Relaxed structures: monolayer arsenene on Ag(100)

The learned potential PET-MAD placed the sheet on the contact. DFT then relaxed the sheet and the contact's outer planes.

The sheet on a slab of the contact (Ag105As32), relaxed in r2SCAN+rVV10:
137
Lattice="-10.6782 6.1651 0 -12.458 -9.2476 0 0 0 26.1906" pbc="T T F"
Ag -13.221 -6.459 7.057
Ag -10.424 -5.725 7.057
Ag -7.627 -4.991 7.057
Ag -16.78 -4.404 7.057
Ag -13.983 -3.67 7.057
Ag -11.187 -2.936 7.057
Ag -20.34 -2.349 7.057
Ag -8.39 -2.202 7.057
Ag -17.543 -1.615 7.057
Ag -5.593 -1.468 7.057
Ag -14.746 -0.881 7.057
Ag -2.797 -0.734 7.057
Ag -11.95 -0.147 7.057
Ag 0 0 7.057
Ag -9.153 0.587 7.057
Ag -6.356 1.321 7.057
Ag -15.509 1.908 7.057
Ag -3.559 2.055 7.057
Ag -12.712 2.642 7.057
Ag -9.915 3.376 7.057
Ag -7.119 4.11 7.057
Ag -11.441 -7.486 9.057
Ag -15 -5.431 9.057
Ag -12.204 -4.697 9.057
Ag -9.407 -3.963 9.057
Ag -18.56 -3.376 9.057
Ag -6.61 -3.229 9.057
Ag -15.763 -2.642 9.057
Ag -3.814 -2.495 9.057
Ag -12.966 -1.908 9.057
Ag -10.17 -1.174 9.057
Ag -19.323 -0.587 9.057
Ag -7.373 -0.44 9.057
Ag -16.526 0.147 9.057
Ag -4.576 0.294 9.057
Ag -13.729 0.881 9.057
Ag -1.78 1.028 9.057
Ag -10.932 1.615 9.057
Ag -8.136 2.349 9.057
Ag -5.339 3.082 9.057
Ag -11.695 4.404 9.057
Ag -8.899 5.138 9.057
Ag -13.221 -6.459 11.098
Ag -10.424 -5.725 11.098
Ag -7.627 -4.991 11.098
Ag -16.78 -4.404 11.098
Ag -13.983 -3.67 11.098
Ag -11.187 -2.936 11.098
Ag -20.34 -2.349 11.098
Ag -8.39 -2.202 11.098
Ag -17.543 -1.615 11.098
Ag -5.593 -1.468 11.098
Ag -14.746 -0.881 11.098
Ag -2.797 -0.734 11.098
Ag -11.95 -0.147 11.098
Ag 0 0 11.098
Ag -9.153 0.587 11.098
Ag -6.356 1.321 11.098
Ag -15.509 1.908 11.098
Ag -3.559 2.055 11.098
Ag -12.712 2.642 11.098
Ag -9.915 3.376 11.098
Ag -7.119 4.11 11.098
Ag -11.441 -7.486 13.146
Ag -15 -5.431 13.146
Ag -12.204 -4.697 13.146
Ag -9.407 -3.963 13.146
Ag -18.56 -3.376 13.146
Ag -6.61 -3.229 13.146
Ag -15.763 -2.642 13.146
Ag -3.814 -2.495 13.146
Ag -12.966 -1.908 13.146
Ag -10.17 -1.174 13.146
Ag -19.323 -0.587 13.146
Ag -7.373 -0.44 13.146
Ag -16.526 0.147 13.146
Ag -4.576 0.294 13.146
Ag -13.729 0.881 13.146
Ag -1.78 1.028 13.146
Ag -10.932 1.615 13.146
Ag -8.136 2.349 13.146
Ag -5.339 3.082 13.146
Ag -11.695 4.404 13.146
Ag -8.899 5.138 13.146
Ag -12.446 -9.235 15.177
Ag -16.033 -7.178 15.175
Ag -13.247 -6.442 15.187
Ag -10.428 -5.74 15.177
Ag -7.6 -5 15.161
Ag -16.8 -4.393 15.165
Ag -14.004 -3.662 15.174
Ag -11.225 -2.955 15.182
Ag -20.309 -2.366 15.153
Ag -8.411 -2.235 15.172
Ag -17.519 -1.605 15.151
Ag -5.585 -1.464 15.175
Ag -14.742 -0.845 15.165
Ag -2.797 -0.689 15.181
Ag -11.95 -0.155 15.175
Ag -9.179 0.546 15.168
Ag -6.385 1.298 15.165
Ag -15.485 1.95 15.167
Ag -12.694 2.678 15.172
Ag -9.894 3.357 15.162
Ag -7.117 4.083 15.152
As -17.502 -6.01 17.58
As -15.732 -2.947 17.576
As -19.393 -2.877 17.662
As -5.09 -2.898 17.705
As -13.993 0.14 17.667
As -17.589 0.209 17.671
As -10.44 0.159 17.709
As -6.849 0.188 17.674
As -8.704 3.264 17.673
As -12.236 -9.076 17.819
As -13.943 -6.023 17.774
As -10.446 -5.976 17.82
As -12.176 -2.933 17.757
As -8.652 -2.884 17.77
As -3.279 0.15 17.755
As -12.236 3.237 17.766
As -19.311 -4.971 18.97
As -15.783 -4.96 19.032
As -17.537 -1.9 18.966
As -15.781 1.178 19.047
As -8.63 -4.954 19.141
As -14.013 -1.904 19.052
As -10.423 -1.857 19.141
As -6.852 -1.855 19.098
As -3.334 -1.908 19.137
As -12.228 1.165 19.095
As -8.641 1.217 19.054
As -5.086 1.226 19.055
As -10.434 4.254 19.139
As -14.005 -8.058 19.183
As -12.213 -4.954 19.184
As -21.098 -1.893 19.157

The sheet on a slab of the contact (Ag126As32), relaxed in r2SCAN+rVV10:
158
Lattice="-10.6782 6.1651 0 -12.458 -9.2476 0 0 0 28.2663" pbc="T T F"
Ag -11.441 -7.486 7.1
Ag -15 -5.431 7.1
Ag -12.204 -4.697 7.1
Ag -9.407 -3.963 7.1
Ag -18.56 -3.376 7.1
Ag -6.61 -3.229 7.1
Ag -15.763 -2.642 7.1
Ag -3.814 -2.495 7.1
Ag -12.966 -1.908 7.1
Ag -10.17 -1.174 7.1
Ag -19.323 -0.587 7.1
Ag -7.373 -0.44 7.1
Ag -16.526 0.147 7.1
Ag -4.576 0.294 7.1
Ag -13.729 0.881 7.1
Ag -1.78 1.028 7.1
Ag -10.932 1.615 7.1
Ag -8.136 2.349 7.1
Ag -5.339 3.082 7.1
Ag -11.695 4.404 7.1
Ag -8.899 5.138 7.1
Ag -13.221 -6.459 9.096
Ag -10.424 -5.725 9.096
Ag -7.627 -4.991 9.096
Ag -16.78 -4.404 9.096
Ag -13.983 -3.67 9.096
Ag -11.187 -2.936 9.096
Ag -20.34 -2.349 9.096
Ag -8.39 -2.202 9.096
Ag -17.543 -1.615 9.096
Ag -5.593 -1.468 9.096
Ag -14.746 -0.881 9.096
Ag -2.797 -0.734 9.096
Ag -11.95 -0.147 9.096
Ag 0 0 9.096
Ag -9.153 0.587 9.096
Ag -6.356 1.321 9.096
Ag -15.509 1.908 9.096
Ag -3.559 2.055 9.096
Ag -12.712 2.642 9.096
Ag -9.915 3.376 9.096
Ag -7.119 4.11 9.096
Ag -11.441 -7.486 11.128
Ag -15 -5.431 11.128
Ag -12.204 -4.697 11.128
Ag -9.407 -3.963 11.128
Ag -18.56 -3.376 11.128
Ag -6.61 -3.229 11.128
Ag -15.763 -2.642 11.128
Ag -3.814 -2.495 11.128
Ag -12.966 -1.908 11.128
Ag -10.17 -1.174 11.128
Ag -19.323 -0.587 11.128
Ag -7.373 -0.44 11.128
Ag -16.526 0.147 11.128
Ag -4.576 0.294 11.128
Ag -13.729 0.881 11.128
Ag -1.78 1.028 11.128
Ag -10.932 1.615 11.128
Ag -8.136 2.349 11.128
Ag -5.339 3.082 11.128
Ag -11.695 4.404 11.128
Ag -8.899 5.138 11.128
Ag -13.221 -6.459 13.164
Ag -10.424 -5.725 13.164
Ag -7.627 -4.991 13.164
Ag -16.78 -4.404 13.164
Ag -13.983 -3.67 13.164
Ag -11.187 -2.936 13.164
Ag -20.34 -2.349 13.164
Ag -8.39 -2.202 13.164
Ag -17.543 -1.615 13.164
Ag -5.593 -1.468 13.164
Ag -14.746 -0.881 13.164
Ag -2.797 -0.734 13.164
Ag -11.95 -0.147 13.164
Ag 0 0 13.164
Ag -9.153 0.587 13.164
Ag -6.356 1.321 13.164
Ag -15.509 1.908 13.164
Ag -3.559 2.055 13.164
Ag -12.712 2.642 13.164
Ag -9.915 3.376 13.164
Ag -7.119 4.11 13.164
Ag -11.441 -7.486 15.205
Ag -15 -5.431 15.205
Ag -12.204 -4.697 15.205
Ag -9.407 -3.963 15.205
Ag -18.56 -3.376 15.205
Ag -6.61 -3.229 15.205
Ag -15.763 -2.642 15.205
Ag -3.814 -2.495 15.205
Ag -12.966 -1.908 15.205
Ag -10.17 -1.174 15.205
Ag -19.323 -0.587 15.205
Ag -7.373 -0.44 15.205
Ag -16.526 0.147 15.205
Ag -4.576 0.294 15.205
Ag -13.729 0.881 15.205
Ag -1.78 1.028 15.205
Ag -10.932 1.615 15.205
Ag -8.136 2.349 15.205
Ag -5.339 3.082 15.205
Ag -11.695 4.404 15.205
Ag -8.899 5.138 15.205
Ag -12.447 -9.237 17.224
Ag -16.027 -7.18 17.228
Ag -13.241 -6.446 17.236
Ag -10.426 -5.738 17.225
Ag -7.602 -4.995 17.211
Ag -16.801 -4.392 17.219
Ag -13.999 -3.666 17.228
Ag -11.22 -2.956 17.232
Ag -20.315 -2.363 17.201
Ag -8.408 -2.229 17.221
Ag -17.524 -1.602 17.205
Ag -5.583 -1.462 17.228
Ag -14.745 -0.849 17.216
Ag -2.794 -0.694 17.232
Ag -11.951 -0.158 17.229
Ag -9.178 0.549 17.22
Ag -6.383 1.303 17.216
Ag -15.488 1.948 17.219
Ag -12.697 2.673 17.221
Ag -9.899 3.357 17.212
Ag -7.121 4.086 17.206
As -17.503 -6.008 19.607
As -15.733 -2.944 19.602
As -19.389 -2.878 19.69
As -5.087 -2.894 19.735
As -13.991 0.142 19.698
As -17.584 0.211 19.699
As -10.44 0.157 19.74
As -6.848 0.188 19.707
As -8.702 3.261 19.701
As -12.236 -9.075 19.85
As -13.945 -6.021 19.806
As -12.178 -2.932 19.789
As -8.651 -2.882 19.803
As -3.279 0.154 19.787
As -12.236 3.238 19.798
As -10.445 -5.974 19.851
As -19.307 -4.973 21.006
As -17.531 -1.9 21.003
As -15.785 -4.956 21.069
As -14.014 -1.903 21.09
As -6.849 -1.854 21.135
As -15.777 1.18 21.083
As -12.226 1.165 21.132
As -8.639 1.215 21.09
As -5.086 1.23 21.093
As -14.005 -8.055 21.219
As -12.214 -4.952 21.221
As -8.626 -4.954 21.173
As -21.094 -1.893 21.188
As -10.424 -1.857 21.179
As -3.332 -1.904 21.174
As -10.43 4.253 21.171
